Relaxed surfaces of Na2Cr2O7 (P-3)

Miller indices refer to the conventional cell with roughly a = 5.2 Å, c = 11.2 Å. A slab's termination, or an adsorbate's site, needn't be the most stable one. Unless it was free, the lattice is the bulk crystal's, which may come from another functional.

A (10-12) slab (12 Cr, 12 Na and 42 O atoms), relaxed in r2SCAN+rVV10 with the first 26 atoms held:
66
Lattice="5.2875 0 0 0 14.2679 0 0 0 25.4246" pbc="T T F"
O 4.238 8.679 10.799
O 4.125 2.542 10.921
O 3.806 11.298 10.992
O 3.693 5.161 11.114
Cr 0 1.432 11.339
O 1.475 2.193 11.337
Cr 2.644 3.978 11.48
O 1.218 4.743 11.614
O 2.644 13.626 11.594
Na 0 6.835 11.881
O 2.267 7.324 12.418
Na 2.644 9.79 12.364
O 0.313 9.999 12.544
O 4.974 0.902 12.881
O 3.02 3.577 13.007
Na 2.644 1.111 13.061
Na 0 4.066 13.544
O 4.069 6.158 13.811
O 2.644 11.542 13.831
Cr 2.644 6.923 13.945
O 3.812 8.707 14.087
Cr 0 9.469 14.086
O 1.595 5.74 14.311
O 1.482 13.871 14.433
O 1.162 8.359 14.503
O 1.049 2.222 14.625
O 1.927 3.448 6.795
O 0.373 7.165 6.784
O 4.033 5.095 7.591
Cr 3.031 3.668 7.893
Cr 4.727 6.666 7.946
O 4.055 2.462 7.96
O 3.515 7.718 8.191
Na 2.752 9.88 8.547
O 5.003 10.323 8.91
O 2.768 12.708 9.04
Na 5.178 12.73 8.998
O 0.304 6.479 9.328
O 2.315 3.866 9.392
Na 0.084 4.04 9.567
Na 2.468 6.953 10.087
O 0.009 0.241 10.284
O 1.44 9.057 10.308
Cr 0.03 9.852 10.438
Cr 2.58 12.353 10.628
O 1.097 11.585 10.76
O 4.19 13.584 14.664
Cr 2.708 12.816 14.797
Cr 5.258 1.049 14.987
O 3.848 1.844 15.116
O 5.278 10.66 15.14
Na 2.819 3.948 15.338
Na 5.203 6.861 15.857
O 2.972 7.035 16.032
O 4.984 4.422 16.096
Na 0.109 12.439 16.426
O 2.519 12.461 16.384
O 0.284 0.578 16.514
Na 2.535 1.021 16.878
O 1.772 3.183 17.234
Cr 0.561 4.235 17.479
Cr 2.256 7.233 17.532
O 1.233 8.439 17.464
O 1.255 5.805 17.833
O 4.914 3.736 18.641
O 3.36 7.453 18.63

A (10-12) slab (12 Cr, 12 Na and 42 O atoms), relaxed in r2SCAN+rVV10 with the first 30 atoms held:
66
Lattice="5.2875 0 0 0 14.2679 0 0 0 26.6285" pbc="T T F"
O 1.168 11.647 11.178
Cr 2.644 12.408 11.176
O 4.238 8.679 11.401
O 4.125 2.542 11.523
O 3.806 11.298 11.594
O 3.693 5.161 11.716
Cr 0 1.432 11.941
O 1.475 2.193 11.939
Cr 2.644 3.978 12.082
O 1.218 4.743 12.215
O 2.644 13.626 12.196
Na 0 6.835 12.482
O 2.267 7.324 13.02
Na 2.644 9.79 12.966
O 0.313 9.999 13.146
O 4.974 0.902 13.483
O 3.02 3.577 13.609
Na 2.644 1.111 13.663
Na 0 4.066 14.146
O 4.069 6.158 14.413
O 2.644 11.542 14.433
Cr 2.644 6.923 14.547
O 3.812 8.707 14.689
Cr 0 9.469 14.688
O 1.595 5.74 14.913
O 1.482 13.871 15.035
O 1.162 8.359 15.105
O 1.049 2.222 15.227
Cr 2.644 12.761 15.452
O 4.119 13.522 15.451
O 1.925 3.471 7.392
O 0.359 7.183 7.394
O 4.049 5.091 8.205
Cr 3.028 3.674 8.495
O 4.038 2.457 8.561
Cr 4.721 6.672 8.557
O 3.497 7.711 8.802
Na 2.718 9.871 9.16
O 4.966 10.306 9.496
Na 5.256 12.787 9.508
O 2.928 12.831 9.621
O 0.301 6.495 9.938
O 2.31 3.875 9.993
Na 0.08 4.049 10.171
Na 2.46 6.965 10.702
O 0.013 0.245 10.884
O 1.424 9.093 10.923
Cr 5.286 9.87 11.029
Cr 0.001 1.031 15.599
O 3.863 1.808 15.705
O 5.274 10.656 15.745
Na 2.828 3.935 15.926
Na 5.208 6.852 16.457
O 2.977 7.026 16.636
O 4.986 4.406 16.69
O 2.359 12.338 17.007
O 0.321 0.594 17.132
Na 0.031 12.382 17.12
Na 2.569 1.029 17.468
O 1.79 3.19 17.826
Cr 0.567 4.229 18.072
Cr 2.26 7.227 18.134
O 1.25 8.444 18.068
O 1.238 5.81 18.423
O 4.928 3.718 19.235
O 3.362 7.43 19.237
